Relaxed crystal structures

Rh2CrSb (I4/mmm), relaxed in PBE:
{"group": "I4/mmm", "cell": {"a": 4.089, "c": 7.376}, "sites": [["Cr", "2a", 0, 0, 0], ["Sb", "2b", 0, 0, 0.5], ["Rh", "4d", 0, 0.5, 0.25]]}
